Relaxed point defects in MnHfO3 (R3c)

Each is one defect in a periodic cell, named by the atoms that it adds and removes. Nearby atoms may have rearranged, and its site needn't be the most stable one. Unless it was free, the lattice is the bulk crystal's, which may come from another functional.

One O vacancy (Hf16Mn16O47), relaxed in r2SCANh:
79
Lattice="5.3709 9.3027 0 5.3709 -9.3027 0 0 24.8072 -9.5581" pbc="T T T"
Hf 2.689 20.146 -9.537
Hf 8.056 20.151 -9.543
Hf 0.012 24.799 -9.549
Hf 5.389 24.809 -9.536
O 4.473 19.935 -8.557
O 1.987 21.794 -8.56
O 7.357 21.801 -8.564
O 4.303 23.38 -8.561
O 9.682 23.383 -8.562
O 1.764 24.598 -8.553
O 7.165 24.614 -8.556
O 4.669 26.446 -8.561
O 7.012 28 -8.555
O 4.465 29.235 -8.565
O 6.981 18.72 -8.549
Mn 2.866 17.047 -7.953
Mn 5.37 12.391 -7.862
Mn 8.063 17.05 -7.858
Mn 5.375 21.711 -7.866
Hf 2.687 13.959 -7.153
Hf 0.031 18.582 -7.152
Hf 8.059 13.945 -7.149
Hf 5.395 18.617 -7.136
O 6.084 10.94 -6.176
O 3.764 12.522 -6.178
O 6.287 13.739 -6.169
O 3.384 15.584 -6.154
O 8.76 15.59 -6.169
O 6.443 17.177 -6.171
O 3.608 18.372 -6.194
O 8.979 18.384 -6.172
O 6.087 20.254 -6.167
O 3.762 21.818 -6.171
O 6.282 23.042 -6.173
O 1.06 17.168 -6.139
Mn 5.371 6.196 -5.472
Mn 2.707 10.848 -5.474
Mn 8.064 10.841 -5.474
Mn 5.371 15.506 -5.479
Hf 5.377 3.1 -4.757
Hf 8.054 7.742 -4.773
Hf 2.693 7.751 -4.759
Hf 5.379 12.401 -4.765
O 4.67 4.739 -3.775
O 6.99 6.317 -3.769
O 4.46 7.535 -3.771
O 1.988 9.394 -3.778
O 7.359 9.395 -3.781
O 4.305 10.967 -3.786
O 9.676 10.966 -3.783
O 1.781 12.19 -3.78
O 7.152 12.185 -3.782
O 4.676 14.043 -3.785
O 6.993 15.621 -3.778
O 4.463 16.837 -3.78
Mn 5.374 -0.011 -3.08
Mn 2.684 4.646 -3.079
Mn 8.069 4.65 -3.082
Mn 5.376 9.299 -3.095
Hf 5.377 -3.111 -2.37
Hf 2.69 1.546 -2.371
Hf 8.064 1.552 -2.371
Hf 5.377 6.194 -2.37
O 6.082 -1.463 -1.387
O 3.764 0.119 -1.389
O 6.289 1.338 -1.392
O 3.391 3.189 -1.391
O 8.766 3.21 -1.411
O 1.066 4.752 -1.383
O 6.442 4.768 -1.379
O 3.6 5.985 -1.387
O 8.974 5.987 -1.385
O 6.08 7.846 -1.386
O 3.771 9.42 -1.391
O 6.283 10.642 -1.37
Mn 2.701 -1.555 -0.694
Mn 8.063 -1.554 -0.694
Mn 5.371 3.097 -0.686
Mn 5.351 -6.235 -0.641
